Relaxed surfaces of Cu23Li10Ba3 (R3m)

Miller indices refer to the conventional cell with roughly a = 4.8 Å, c = 95.8 Å. A slab's termination, or an adsorbate's site, needn't be the most stable one. Unless it was free, the lattice is the bulk crystal's, which may come from another functional.

A (0001) slab (3 Ba, 23 Cu and 10 Li atoms, net moment 0.4 μB), relaxed in r2SCAN+rVV10 with the first 28 atoms held:
36
Lattice="4.8077 0 0 -2.4038 4.1636 0 0 0 43.6579" pbc="T T F"
Li 2.404 1.388 12.536
Cu 0 1.389 14.016
Cu -1.201 3.469 14.016
Cu 1.201 3.469 14.016
Li 2.404 1.388 15.494
Cu 0 0 15.985
Li 0 2.776 16.492
Cu 1.202 0.694 17.955
Cu 3.605 0.694 17.955
Cu 2.404 2.775 17.955
Li 0 2.776 19.438
Cu 2.404 1.388 19.924
Li 0 0 20.411
Cu 2.404 0.001 21.893
Cu 1.202 2.081 21.893
Cu 3.605 2.081 21.893
Li 0 0 23.356
Cu 0 2.776 23.863
Li 2.404 1.388 24.354
Cu 0 1.387 25.832
Cu -1.203 3.47 25.832
Cu 1.203 3.47 25.832
Li 2.404 1.388 27.307
Cu 0 0 27.797
Li 0 2.776 28.242
Cu 1.214 0.701 29.743
Cu 3.594 0.701 29.743
Cu 2.404 2.762 29.743
Ba 0 0 7.984
Cu 2.404 0.013 10.099
Cu 1.213 2.076 10.099
Cu 3.595 2.076 10.099
Li 0 0 11.607
Cu 0 2.776 12.051
Ba 0 2.776 31.94
Ba 2.404 1.388 35.835

A (10-14) slab (9 Ba, 69 Cu and 30 Li atoms, net moment 1.6 μB), relaxed in r2SCAN+rVV10 with the first 38 atoms held:
108
Lattice="4.8077 0 0 0 32.1719 0 0 0 28.0957" pbc="T T F"
Cu 2.404 3.641 12.001
Cu 0 27.814 11.993
Li 0 23.498 12.749
Li 0 7.273 12.774
Li 2.404 31.454 12.765
Cu 1.201 1.821 13.025
Cu 3.606 1.821 13.025
Cu 2.404 5.82 13.029
Cu 1.19 9.791 13.03
Cu 3.618 9.791 13.03
Cu 2.404 22.018 12.996
Cu 1.203 25.994 13.017
Cu 3.605 25.994 13.017
Cu 0 29.994 13.021
Li 0 4.364 13.283
Li 2.404 28.552 13.273
Ba 0 19.85 13.389
Cu 0 0.001 14.048
Cu 2.404 24.178 14.039
Cu 2.404 7.996 14.056
Ba 0 12.318 14.708
Li 2.404 3.621 14.823
Li 0 27.809 14.812
Cu 0 2.18 15.074
Cu 1.203 6.179 15.079
Cu 3.605 6.179 15.079
Cu 2.404 10.154 15.101
Cu 1.191 22.38 15.065
Cu 3.617 22.38 15.065
Cu 2.404 26.353 15.066
Cu 1.201 30.353 15.071
Cu 3.606 30.353 15.071
Li 2.404 0.72 15.331
Li 0 8.673 15.347
Li 0 24.895 15.323
Ba 2.404 16.316 15.417
Cu 0 4.36 16.102
Cu 2.404 28.533 16.095
Cu 0 2.915 8.094
Li 2.404 23.01 8.528
Li 2.404 6.608 8.646
Li 0 30.808 8.633
Cu 0 21.364 8.935
Cu 1.237 25.499 8.949
Cu 3.571 25.499 8.949
Cu 1.19 1.08 8.963
Cu 3.618 1.08 8.963
Cu 0 5.049 8.968
Cu 1.23 9.071 8.993
Cu 3.578 9.071 8.993
Cu 2.404 29.072 8.979
Li 2.404 3.576 9.164
Li 0 27.832 9.236
Ba 2.404 19.316 9.462
Cu 0 23.597 9.755
Cu 0 7.254 9.91
Cu 2.404 31.382 9.851
Ba 2.404 11.581 10.618
Li 0 2.887 10.708
Li 2.404 27.101 10.778
Cu 1.21 21.856 10.934
Cu 3.598 21.856 10.934
Cu 1.195 29.625 10.945
Cu 3.612 29.625 10.945
Cu 2.404 1.4 10.989
Cu 1.207 5.465 10.969
Cu 3.601 5.465 10.969
Cu 0 9.42 11.011
Cu 0 25.67 10.963
Li 2.404 7.963 11.188
Li 2.404 24.26 11.162
Li 0 32.142 11.204
Ba 0 15.717 11.643
Li 0 0.03 16.891
Li 2.404 7.91 16.935
Li 2.404 24.203 16.912
Cu 0 6.499 17.132
Cu 0 22.763 17.083
Cu 1.207 26.704 17.128
Cu 3.601 26.704 17.128
Cu 2.404 30.774 17.106
Cu 1.195 2.548 17.151
Cu 3.613 2.548 17.151
Cu 1.209 10.316 17.164
Cu 3.599 10.316 17.164
Li 2.404 5.068 17.319
Ba 2.404 20.572 17.447
Li 0 29.284 17.387
Cu 2.404 0.792 18.245
Cu 0 24.916 18.196
Cu 0 8.57 18.337
Ba 2.404 12.864 18.666
Li 0 4.34 18.861
Li 2.404 28.595 18.932
Ba 0 16.832 19.049
Cu 2.404 3.101 19.117
Cu 1.237 6.671 19.147
Cu 3.57 6.671 19.147
Cu 1.229 23.089 19.105
Cu 3.579 23.089 19.105
Cu 0 27.125 19.128
Cu 1.19 31.094 19.131
Cu 3.618 31.094 19.131
Cu 0 10.789 19.173
Li 2.404 25.555 19.45
Li 0 1.366 19.461
Li 2.404 9.153 19.569
Cu 0 29.259 20.001

A (01-18) slab (9 Ba, 69 Cu and 30 Li atoms, net moment 1.8 μB), relaxed in r2SCAN+rVV10 with the first 42 atoms held:
108
Lattice="4.8077 0 0 0 33.578 0 0 0 28.989" pbc="T T F"
Cu 2.404 2.838 12.516
Cu 0 15.595 12.546
Cu 2.404 19.743 12.541
Cu 0 23.919 12.535
Cu 2.404 28.095 12.526
Cu 0 32.271 12.52
Li 2.404 0.085 13.007
Li 0 21.137 13.03
Li 2.404 25.319 13.025
Li 0 29.475 13.011
Li 2.404 17.007 13.054
Ba 0 4.918 13.23
Cu 0 0.089 14.479
Cu 1.214 2.157 14.461
Cu 3.594 2.157 14.461
Cu 1.213 14.901 14.529
Cu 3.595 14.901 14.529
Cu 0 16.971 14.512
Cu 1.201 19.054 14.507
Cu 3.606 19.054 14.507
Cu 2.404 21.142 14.503
Cu 1.201 23.231 14.499
Cu 3.606 23.231 14.499
Cu 0 25.319 14.496
Cu 1.201 27.406 14.492
Cu 3.606 27.406 14.492
Cu 2.404 29.495 14.488
Cu 1.201 31.583 14.484
Cu 3.606 31.583 14.484
Ba 2.404 8.06 15.802
Ba 0 12.135 15.759
Li 2.404 0.05 15.936
Li 2.404 16.969 15.982
Li 0 21.161 15.98
Li 2.404 25.319 15.966
Li 0 29.499 15.96
Cu 0 1.462 16.446
Cu 2.404 30.894 16.45
Cu 2.404 14.219 16.475
Cu 0 18.367 16.471
Cu 2.404 22.542 16.465
Cu 0 26.718 16.456
Ba 0 15.045 8.006
Li 2.404 19.723 8.135
Li 0 23.922 8.2
Cu 0 21.15 8.631
Cu 2.404 25.278 8.619
Cu 2.404 16.979 8.657
Li 0 26.836 9.125
Li 0 18.422 9.219
Li 2.404 22.542 9.227
Cu 2.404 26.737 10.528
Cu 2.404 1.422 10.601
Cu 1.174 3.489 10.587
Cu 3.634 3.489 10.587
Cu 1.193 16.285 10.618
Cu 3.615 16.285 10.618
Cu 2.404 18.374 10.563
Cu 1.203 20.452 10.567
Cu 3.605 20.452 10.567
Cu 0 22.543 10.565
Cu 1.196 24.647 10.551
Cu 3.612 24.647 10.551
Cu 1.189 28.812 10.604
Cu 3.619 28.812 10.604
Cu 0 30.86 10.608
Cu 1.214 32.957 10.598
Cu 3.594 32.957 10.598
Li 0 1.446 11.885
Ba 2.404 13.481 11.9
Ba 0 9.323 12.042
Li 0 26.707 12.015
Li 2.404 30.887 11.957
Li 0 18.365 12.068
Li 2.404 22.559 12.068
Li 2.404 28.081 16.923
Li 0 32.261 16.927
Li 2.404 19.748 17.034
Li 0 23.929 16.975
Li 0 15.61 17.112
Ba 2.404 3.569 17.172
Cu 1.192 0.746 18.362
Cu 3.616 0.746 18.362
Cu 1.175 13.565 18.404
Cu 3.633 13.565 18.404
Cu 2.404 15.634 18.394
Cu 1.214 17.678 18.392
Cu 3.593 17.678 18.392
Cu 0 19.775 18.385
Cu 1.189 21.823 18.386
Cu 3.619 21.823 18.386
Cu 1.196 25.987 18.438
Cu 3.612 25.987 18.438
Cu 0 28.092 18.425
Cu 1.202 30.182 18.428
Cu 3.606 30.182 18.428
Cu 2.404 32.252 18.444
Cu 2.404 23.899 18.462
Ba 0 6.825 19.388
Li 2.404 28.086 19.76
Li 0 32.241 19.799
Li 0 23.798 19.866
Cu 2.404 0.098 20.335
Cu 2.404 25.357 20.372
Cu 0 29.482 20.362
Li 0 26.713 20.791
Li 2.404 30.889 20.848
Ba 0 2.192 20.889

A (1 0 -1 10) slab (9 Ba, 69 Cu and 30 Li atoms, net moment 1.9 μB), relaxed in r2SCAN+rVV10 with the first 55 atoms held:
108
Lattice="4.8077 0 0 0 34.5952 0 0 0 30.0477" pbc="T T F"
Cu 2.404 3.052 12.172
Li 0 33.929 12.286
Ba 2.404 16.175 12.486
Cu 0 22.811 12.596
Cu 1.202 31.4 12.635
Cu 3.605 31.4 12.635
Cu 2.404 5.413 12.654
Ba 0 12.123 12.745
Li 2.404 28.867 12.987
Cu 2.404 7.77 13.136
Cu 0 25.157 13.097
Li 0 4.058 13.247
Ba 2.404 20.798 13.491
Cu 1.201 1.526 13.598
Cu 3.606 1.526 13.598
Cu 2.404 10.114 13.64
Cu 0 27.514 13.579
Li 2.404 33.594 13.947
Cu 0 29.875 14.061
Li 0 8.734 14.229
Li 2.404 26.158 14.174
Cu 1.213 23.654 14.52
Cu 3.595 23.654 14.52
Cu 0 32.236 14.543
Cu 1.203 6.248 14.56
Cu 3.605 6.248 14.56
Li 2.404 3.701 14.918
Cu 0 0.001 15.024
Li 2.404 30.895 15.129
Cu 0 2.361 15.504
Cu 1.214 10.941 15.528
Cu 3.594 10.941 15.528
Cu 1.203 28.349 15.487
Cu 3.605 28.349 15.487
Li 0 25.861 15.819
Li 2.404 8.434 15.876
Cu 0 4.722 15.986
Li 2.404 1.004 16.1
Ba 0 17.845 16.299
Cu 2.404 24.481 16.409
Cu 1.201 33.071 16.449
Cu 3.606 33.071 16.449
Cu 0 7.083 16.468
Ba 2.404 13.793 16.559
Li 0 30.538 16.801
Cu 2.404 26.828 16.911
Cu 0 9.44 16.95
Li 2.404 5.729 17.061
Ba 0 22.468 17.305
Cu 1.202 3.197 17.412
Cu 3.605 3.197 17.412
Cu 2.404 29.184 17.393
Cu 0 11.785 17.454
Li 0 0.669 17.761
Cu 2.404 31.545 17.875
Cu 1.23 7.544 7.965
Cu 3.578 7.544 7.965
Li 2.404 5.091 8.225
Cu 0 3.535 8.936
Ba 2.404 10.386 8.939
Ba 0 14.583 9.095
Cu 0 5.958 9.248
Li 2.404 2.316 9.493
Cu 1.169 34.526 9.841
Cu 3.639 34.526 9.841
Cu 0 8.329 9.857
Li 0 32.003 10.114
Li 2.404 7.003 10.364
Cu 2.404 28.271 10.436
Cu 1.205 4.522 10.726
Cu 3.603 4.522 10.726
Cu 2.404 30.553 10.775
Li 0 2.008 11.156
Cu 2.404 32.928 11.16
Li 0 29.161 11.295
Cu 2.404 0.701 11.697
Cu 1.19 9.237 11.709
Cu 3.618 9.237 11.709
Cu 1.217 26.688 11.711
Cu 3.591 26.688 11.711
Li 2.404 24.258 11.921
Li 0 6.715 12.046
Li 0 27.868 18.007
Li 2.404 10.336 18.131
Cu 1.217 7.91 18.336
Cu 3.591 7.91 18.336
Cu 1.19 25.342 18.344
Cu 3.617 25.342 18.344
Cu 2.404 33.899 18.347
Li 0 5.436 18.751
Cu 2.404 1.671 18.889
Li 0 32.59 18.889
Cu 2.404 4.044 19.273
Cu 1.204 30.076 19.317
Cu 3.604 30.076 19.317
Cu 2.404 6.327 19.61
Li 2.404 27.608 19.679
Li 0 2.597 19.936
Cu 1.169 0.072 20.205
Cu 3.639 0.072 20.205
Cu 0 26.26 20.204
Li 2.404 32.283 20.548
Cu 0 28.643 20.795
Ba 2.404 24.326 21.135
Cu 0 31.063 21.109
Li 2.404 29.516 21.823
Cu 1.227 27.073 22.096
Cu 3.581 27.073 22.096

A (10-14) slab (9 Ba, 69 Cu and 30 Li atoms, net moment 1.6 μB), relaxed in r2SCAN+rVV10 with the first 36 atoms held:
108
Lattice="4.8077 0 0 0 32.1719 0 0 0 27.3551" pbc="T T F"
Li 2.404 6.555 12.026
Li 2.404 22.78 12.001
Li 0 30.736 12.016
Cu 0 21.299 12.247
Cu 1.202 1.102 12.277
Cu 3.605 1.102 12.277
Cu 0 5.102 12.281
Cu 1.214 9.073 12.282
Cu 3.594 9.073 12.282
Cu 1.201 25.276 12.269
Cu 3.606 25.276 12.269
Cu 2.404 29.275 12.273
Li 2.404 3.646 12.535
Li 0 27.834 12.525
Ba 2.404 19.132 12.64
Cu 0 7.277 13.308
Cu 0 23.46 13.291
Cu 2.404 31.454 13.299
Ba 2.404 11.599 13.96
Li 0 2.903 14.074
Li 2.404 27.09 14.064
Cu 2.404 1.461 14.326
Cu 1.201 5.461 14.33
Cu 3.606 5.461 14.33
Cu 1.213 21.662 14.317
Cu 3.595 21.662 14.317
Cu 0 25.635 14.318
Cu 1.202 29.634 14.323
Cu 3.605 29.634 14.323
Cu 0 9.436 14.353
Li 0 0.002 14.582
Li 2.404 7.955 14.598
Li 2.404 24.177 14.574
Ba 0 15.597 14.668
Cu 0 27.814 15.346
Cu 2.404 3.641 15.354
Li 0 22.303 7.782
Li 0 5.836 7.921
Li 2.404 30.123 7.909
Cu 1.234 0.442 8.239
Cu 3.574 0.442 8.239
Cu 2.404 4.163 8.234
Cu 1.175 8.277 8.244
Cu 3.633 8.277 8.244
Cu 2.404 20.664 8.184
Cu 1.167 24.791 8.201
Cu 3.641 24.791 8.201
Cu 0 28.409 8.223
Li 0 2.841 8.497
Li 2.404 27.136 8.488
Ba 0 18.612 8.708
Cu 2.404 22.895 9.015
Cu 2.404 6.439 9.13
Cu 0 30.716 9.089
Ba 0 10.807 9.853
Li 2.404 2.144 10.021
Li 0 26.406 10.024
Cu 0 0.716 10.233
Cu 1.199 4.684 10.209
Cu 3.609 4.684 10.209
Cu 1.193 21.15 10.183
Cu 3.614 21.15 10.183
Cu 2.404 24.979 10.214
Cu 1.205 28.937 10.194
Cu 3.602 28.937 10.194
Cu 2.404 8.609 10.266
Li 0 7.192 10.447
Li 0 23.554 10.412
Li 2.404 31.447 10.458
Ba 2.404 14.981 10.889
Cu 0 2.906 11.274
Cu 2.404 27.122 11.269
Li 2.404 31.456 16.142
Li 0 7.255 16.173
Li 0 23.481 16.165
Cu 2.404 22.04 16.333
Cu 1.21 1.798 16.388
Cu 3.598 1.798 16.388
Cu 2.404 5.823 16.375
Cu 1.19 9.701 16.397
Cu 3.618 9.701 16.397
Cu 1.197 25.982 16.381
Cu 3.611 25.982 16.381
Cu 0 30.007 16.36
Li 2.404 28.547 16.644
Li 0 4.348 16.665
Ba 0 19.854 16.681
Cu 0 -0.002 17.44
Cu 2.404 24.188 17.447
Cu 2.404 7.956 17.511
Ba 0 12.229 17.945
Li 2.404 3.648 18.215
Li 0 27.855 18.193
Ba 2.404 16.182 18.315
Cu 0 2.19 18.394
Cu 1.187 6.119 18.411
Cu 3.621 6.119 18.411
Cu 2.404 10.147 18.413
Cu 1.175 22.36 18.357
Cu 3.632 22.36 18.357
Cu 2.404 26.387 18.386
Cu 1.216 30.339 18.385
Cu 3.592 30.339 18.385
Li 2.404 0.631 18.733
Li 0 24.823 18.706
Li 0 8.538 18.822
Cu 0 4.301 19.307
Cu 2.404 28.514 19.274

A (10-17) slab (9 Ba, 69 Cu and 30 Li atoms, net moment 1 μB), relaxed in r2SCAN+rVV10 with the first 44 atoms held:
108
Lattice="4.8077 0 0 -2.4038 33.145 0 0 0 28.204" pbc="T T F"
Li 0 7.06 11.938
Cu 1.19 9.59 11.881
Cu 3.618 9.59 11.881
Cu 2.404 26.277 11.852
Cu -1.191 22.334 12.343
Cu 1.191 22.334 12.343
Li 0 24.861 12.287
Cu 2.404 5.65 12.371
Cu 2.404 28.567 12.603
Li 0 4.236 12.804
Cu 1.201 1.68 12.862
Cu 3.606 1.68 12.862
Li 0 32.274 12.918
Cu 2.404 7.935 13.121
Ba 0 12.305 13.233
Ba 2.404 16.359 13.442
Cu 2.404 30.857 13.353
Cu -1.201 26.887 13.844
Cu 1.201 26.887 13.844
Li 0 29.457 13.781
Cu 2.404 10.207 13.891
Li 2.404 24.377 13.887
Cu 0 0.001 14.102
Li 0 8.767 14.318
Cu 0 22.939 14.315
Li 2.404 3.689 14.423
Cu 1.203 6.259 14.36
Cu 3.605 6.259 14.36
Cu 0 2.29 14.851
Ba 2.404 20.836 14.973
Cu 0 25.212 15.083
Li 2.404 0.873 15.286
Cu -1.202 31.467 15.342
Cu 1.202 31.467 15.342
Li 2.404 28.91 15.401
Cu 0 4.58 15.601
Cu 0 27.497 15.833
Li 2.404 8.28 15.919
Cu 1.214 10.811 15.861
Cu 3.594 10.811 15.861
Cu -1.213 23.555 16.323
Cu 1.213 23.555 16.323
Li 2.404 26.082 16.268
Cu 0 6.87 16.352
Li 2.404 5.853 7.945
Cu 1.229 8.32 7.974
Cu 3.578 8.32 7.974
Cu 0 4.213 8.475
Cu 0 27.406 8.815
Cu 1.169 0.566 8.935
Cu 3.639 0.566 8.935
Li 2.404 2.964 8.898
Li 2.404 31.159 8.899
Cu 0 6.592 9.067
Ba 2.404 11.039 9.276
Cu 0 29.637 9.408
Li 0 23.223 9.814
Li 2.404 28.192 9.772
Cu 0 8.89 9.937
Ba 0 15.272 9.892
Cu -1.186 25.682 9.896
Cu 1.186 25.682 9.896
Cu 0 31.959 10.044
Li 2.404 7.505 10.289
Cu 1.204 4.989 10.366
Cu 3.603 4.989 10.366
Cu 2.404 21.688 10.393
Li 0 2.452 10.504
Cu 2.404 1.093 10.876
Cu 2.404 23.977 11.048
Ba 0 19.638 11.166
Cu -1.206 30.287 11.342
Cu 1.206 30.287 11.342
Li 2.404 32.806 11.276
Li 0 27.692 11.403
Cu 2.404 3.364 11.658
Cu 0 29.782 16.548
Li 2.404 5.451 16.801
Li 0 0.339 16.928
Cu 1.197 2.86 16.862
Cu 3.61 2.86 16.862
Ba 0 17.53 17.012
Cu 0 9.164 17.153
Ba 2.404 13.455 17.171
Cu 0 32.054 17.328
Li 2.404 30.692 17.701
Cu 0 11.44 17.827
Cu -1.2 28.154 17.838
Cu 1.2 28.154 17.838
Li 0 25.643 17.914
Cu 2.404 1.187 18.161
Cu 1.218 7.46 18.309
Cu 3.59 7.46 18.309
Cu 2.404 24.248 18.268
Li 0 4.949 18.431
Li 2.404 9.895 18.399
Cu 2.404 3.508 18.796
Ba 0 22.127 18.928
Cu 2.404 26.548 19.134
Li 0 1.984 19.306
Li 0 30.18 19.306
Cu -1.235 32.58 19.268
Cu 1.235 32.58 19.268
Cu 2.404 5.739 19.392
Cu 2.404 28.925 19.731
Cu -1.175 24.818 20.229
Cu 1.175 24.818 20.229
Li 0 27.288 20.259

A (01-12) slab (9 Ba, 69 Cu and 30 Li atoms, net moment 1.2 μB), relaxed in r2SCAN+rVV10 with the first 39 atoms held:
108
Lattice="4.8077 0 0 0 31.8106 0 0 0 27.9092" pbc="T T F"
Ba 0 11.731 11.714
Li 2.404 27.035 11.661
Cu 2.404 31.448 12.048
Li 2.404 4.05 12.434
Ba 0 19.349 12.381
Cu 0 5.523 12.564
Cu 2.404 21.545 12.561
Cu 1.202 29.426 12.567
Cu 3.605 29.426 12.567
Li 2.404 6.993 12.692
Li 0 23.038 12.704
Cu 0 27.403 13.087
Ba 2.404 15.411 13.429
Li 0 0.002 13.473
Cu 2.404 1.478 13.601
Cu 1.214 9.359 13.589
Cu 3.594 9.359 13.589
Cu 1.203 25.381 13.606
Cu 3.605 25.381 13.606
Li 0 2.935 13.73
Cu 0 7.36 14.117
Cu 2.404 23.363 14.126
Li 2.404 27.787 14.513
Cu 1.201 5.341 14.637
Cu 3.606 5.341 14.637
Cu 0 29.244 14.642
Cu 1.191 21.361 14.654
Cu 3.617 21.361 14.654
Li 2.404 30.722 14.77
Cu 2.404 3.319 15.157
Li 2.404 7.682 15.539
Li 0 23.725 15.551
Cu 1.201 1.296 15.676
Cu 3.606 1.296 15.676
Cu 0 9.176 15.683
Cu 2.404 25.2 15.679
Li 0 26.671 15.809
Ba 2.404 11.368 15.862
Cu 0 31.085 16.195
Cu 0 0.014 8.069
Li 0 4.35 8.331
Cu 2.404 5.804 8.426
Ba 2.404 19.695 8.483
Cu 0 21.868 8.465
Li 2.404 23.554 8.467
Cu 1.188 29.819 8.468
Cu 3.619 29.819 8.468
Li 0 7.414 8.564
Cu 2.404 27.794 8.965
Li 2.404 0.334 9.261
Cu 0 1.838 9.482
Cu 1.176 9.709 9.495
Cu 3.631 9.709 9.495
Cu 1.219 25.814 9.497
Cu 3.589 25.814 9.497
Ba 0 15.665 9.565
Li 2.404 3.31 9.688
Cu 2.404 7.701 9.919
Cu 0 23.793 9.87
Li 0 28.132 10.276
Cu 1.198 5.691 10.453
Cu 3.609 5.691 10.453
Cu 1.217 21.827 10.518
Cu 3.591 21.827 10.518
Cu 2.404 29.61 10.503
Li 0 31.069 10.598
Cu 0 3.683 10.997
Li 0 8.049 11.346
Li 2.404 24.128 11.362
Cu 1.206 1.662 11.532
Cu 3.602 1.662 11.532
Cu 2.404 9.491 11.537
Cu 0 25.557 11.534
Ba 2.404 19.01 16.48
Li 0 3.647 16.607
Cu 2.404 5.144 16.713
Cu 0 21.231 16.703
Cu 1.199 29.079 16.731
Cu 3.609 29.079 16.731
Li 0 6.559 16.884
Li 2.404 22.674 16.896
Cu 2.404 27.063 17.269
Ba 0 15.019 17.363
Li 2.404 31.468 17.595
Cu 0 1.06 17.747
Cu 1.188 8.842 17.722
Cu 3.62 8.842 17.722
Cu 1.205 25.036 17.783
Cu 3.603 25.036 17.783
Li 2.404 2.535 17.977
Cu 0 23.026 18.319
Cu 2.404 6.876 18.392
Li 0 27.407 18.542
Cu 1.228 21.017 18.738
Cu 3.58 21.017 18.738
Cu 1.185 4.845 18.752
Cu 3.622 4.845 18.752
Cu 2.404 28.951 18.782
Li 0 30.384 18.929
Cu 0 2.857 19.298
Cu 1.233 0.815 19.743
Cu 3.575 0.815 19.743
Ba 0 10.94 19.746
Li 2.404 23.301 19.671
Li 0 7.111 19.776
Cu 2.404 8.817 19.775
Cu 0 24.922 19.812
Li 2.404 26.34 19.886

A (10-11) slab (9 Ba, 69 Cu and 30 Li atoms, net moment 0.9 μB), relaxed in r2SCAN+rVV10 with the first 41 atoms held:
108
Lattice="4.8077 0 0 -2.4038 31.7197 0 0 0 28.085" pbc="T T F"
Cu 0 0.001 11.866
Cu 1.19 9.841 12.122
Cu 3.618 9.841 12.122
Cu 0 25.818 12.123
Li 2.404 27.294 12.06
Li 2.404 24.339 12.189
Cu -1.202 29.784 12.645
Cu 1.202 29.784 12.645
Cu 2.404 7.927 12.908
Li 2.404 3.49 13.102
Li 2.404 0.548 13.231
Cu 0 2.029 13.165
Cu 0 27.846 13.425
Li 0 23.469 13.616
Cu 1.203 5.994 13.687
Cu 3.605 5.994 13.687
Cu 2.404 21.969 13.669
Ba 0 19.769 13.778
Ba 0 12.129 14.113
Cu 2.404 9.933 14.223
Cu -1.203 25.909 14.204
Cu 1.203 25.909 14.204
Li 0 8.433 14.275
Cu 0 4.057 14.466
Cu 0 29.875 14.726
Li 2.404 31.356 14.66
Li 2.404 28.413 14.789
Cu 2.404 23.977 14.983
Cu 1.202 2.12 15.246
Cu 3.605 2.12 15.246
Ba 2.404 16.002 15.333
Li 2.404 7.559 15.702
Li 2.404 4.608 15.832
Cu 0 6.085 15.768
Cu -1.191 22.061 15.768
Cu 1.191 22.061 15.768
Cu 2.404 0.183 16.025
Li 0 27.476 16.219
Cu 1.214 10.023 16.282
Cu 3.594 10.023 16.282
Cu 2.404 26.001 16.283
Li 0 27.283 7.905
Cu 2.404 25.653 7.97
Cu 1.231 9.604 8.051
Cu 3.576 9.604 8.051
Li 0 24.206 8.055
Cu -1.169 29.708 8.552
Cu 1.169 29.708 8.552
Cu 0 7.694 8.825
Li 0 3.404 8.929
Cu 2.404 1.694 9.03
Li 0 0.336 9.106
Cu 2.404 27.738 9.185
Cu 0 21.841 9.538
Li 2.404 23.381 9.503
Cu 1.187 5.794 9.571
Cu 3.621 5.794 9.571
Ba 2.404 19.715 9.683
Li 2.404 8.215 10.009
Ba 2.404 11.923 9.966
Cu -1.2 25.806 10.005
Cu 1.2 25.806 10.005
Cu 0 9.732 10.081
Cu 2.404 3.83 10.23
Li 0 31.16 10.537
Li 0 28.249 10.611
Cu 2.404 29.725 10.566
Cu 0 23.856 10.764
Cu 1.192 1.93 11.053
Cu 3.616 1.93 11.053
Li 0 7.353 11.527
Ba 0 15.908 11.463
Cu 2.404 5.852 11.617
Cu -1.212 21.95 11.612
Cu 1.212 21.95 11.612
Li 0 4.397 11.664
Li 0 24.53 16.372
Cu -1.19 29.941 16.818
Cu 1.19 29.941 16.818
Cu 0 8.095 17.081
Cu 2.404 2.229 17.316
Li 0 3.694 17.277
Li 0 0.733 17.413
Cu 2.404 28.022 17.627
Cu 0 22.182 17.812
Cu 1.198 6.16 17.874
Cu 3.61 6.16 17.874
Ba 2.404 19.969 17.882
Li 2.404 23.671 17.903
Ba 2.404 12.203 18.298
Cu -1.186 26.079 18.328
Cu 1.186 26.079 18.328
Li 2.404 8.557 18.368
Cu 0 10.073 18.36
Cu 2.404 4.239 18.674
Cu 2.404 30.092 18.849
Li 0 31.568 18.851
Ba 0 16.139 19.048
Li 0 28.486 18.978
Cu 0 24.187 19.102
Cu 1.188 2.296 19.368
Cu 3.62 2.296 19.368
Li 0 7.748 19.821
Cu -1.229 22.259 19.849
Cu 1.229 22.259 19.849
Cu 2.404 6.305 19.911
Cu 0 0.367 20.011
Li 0 4.68 19.993

A (01-15) slab (9 Ba, 69 Cu and 30 Li atoms, net moment 1.3 μB), relaxed in r2SCAN+rVV10 with the first 38 atoms held:
108
Lattice="4.8077 0 0 2.4038 32.4402 0 0 0 27.8046" pbc="T T F"
Li 4.808 7.213 11.77
Cu 4.808 1.628 11.967
Li 2.404 28.494 12.168
Li 2.404 3.057 12.281
Cu 4.808 29.924 12.482
Li 4.808 24.333 12.678
Li 2.404 31.372 12.798
Cu 1.19 9.446 12.962
Cu 3.618 9.446 12.962
Ba 2.404 19.508 13.042
Cu 2.404 25.78 12.994
Cu 2.404 7.395 13.231
Li 4.808 27.222 13.31
Cu 1.203 5.327 13.488
Cu 3.605 5.327 13.488
Cu 4.808 21.663 13.501
Ba 4.808 15.468 13.578
Cu 4.808 3.255 13.745
Li 2.404 23.126 13.834
Cu 1.202 1.182 14.002
Cu 3.605 1.182 14.002
Cu 4.808 31.55 14.258
Cu 3.606 29.478 14.514
Cu 6.009 29.478 14.514
Li 4.808 7.533 14.682
Cu 2.404 27.406 14.771
Cu 2.404 8.996 15.016
Cu 3.606 25.334 15.028
Cu 6.009 25.334 15.028
Li 2.404 3.437 15.206
Cu 4.808 23.266 15.285
Cu 4.808 4.881 15.523
Ba 4.808 11.147 15.473
Cu 3.595 21.213 15.553
Cu 6.021 21.213 15.553
Li 2.404 31.729 15.718
Li 2.404 6.322 15.837
Cu 2.404 0.737 16.034
Cu 2.404 2.565 7.925
Li 4.808 29.384 8.177
Li 4.808 3.974 8.253
Cu 2.404 30.795 8.432
Li 2.404 25.242 8.626
Li 4.808 32.367 8.755
Cu 4.808 26.697 8.939
Cu 1.229 10.303 8.963
Cu 3.579 10.303 8.963
Ba 4.808 20.391 9.126
Cu 4.808 8.247 9.214
Li 2.404 28.159 9.36
Cu 1.184 6.215 9.459
Cu 3.623 6.215 9.459
Cu 2.404 22.56 9.47
Cu 2.404 4.162 9.663
Ba 2.404 16.232 9.765
Li 4.808 24.025 9.823
Cu 1.199 2.096 9.925
Cu 3.609 2.096 9.925
Cu 4.808 0.02 10.168
Cu 3.612 30.396 10.428
Cu 6.003 30.396 10.428
Li 2.404 8.433 10.491
Cu 4.808 28.312 10.696
Cu 3.606 26.239 10.944
Cu 6.009 26.239 10.944
Cu 4.808 9.866 10.959
Li 4.808 4.321 11.144
Cu 2.404 24.184 11.185
Ba 2.404 12.014 11.431
Cu 2.404 5.753 11.459
Cu 3.616 22.134 11.505
Cu 5.999 22.134 11.505
Li 2.404 0.199 11.647
Li 4.808 27.585 16.252
Li 4.808 2.167 16.366
Cu 2.404 29.023 16.544
Li 2.404 23.464 16.77
Li 4.808 30.456 16.866
Cu 1.212 8.501 17.009
Cu 3.595 8.501 17.009
Ba 4.808 18.648 17.071
Cu 4.808 24.899 17.057
Cu 4.808 6.452 17.331
Ba 2.404 14.555 17.428
Li 2.404 26.351 17.46
Cu 1.198 4.385 17.583
Cu 3.61 4.385 17.583
Cu 2.404 20.804 17.553
Cu 2.404 2.313 17.86
Cu 1.193 0.238 18.046
Cu 3.614 0.238 18.046
Li 4.808 22.252 18.024
Cu 2.404 30.654 18.306
Cu 3.621 28.595 18.55
Cu 5.994 28.595 18.55
Li 2.404 6.583 18.687
Cu 4.808 26.547 18.782
Cu 4.808 8.082 19.044
Cu 3.594 24.466 19.052
Cu 6.021 24.466 19.052
Li 4.808 2.386 19.244
Cu 2.404 22.436 19.295
Ba 2.404 10.196 19.378
Cu 3.634 20.383 19.543
Cu 5.982 20.383 19.543
Cu 2.404 3.988 19.587
Li 4.808 30.837 19.658
Li 4.808 5.405 19.873
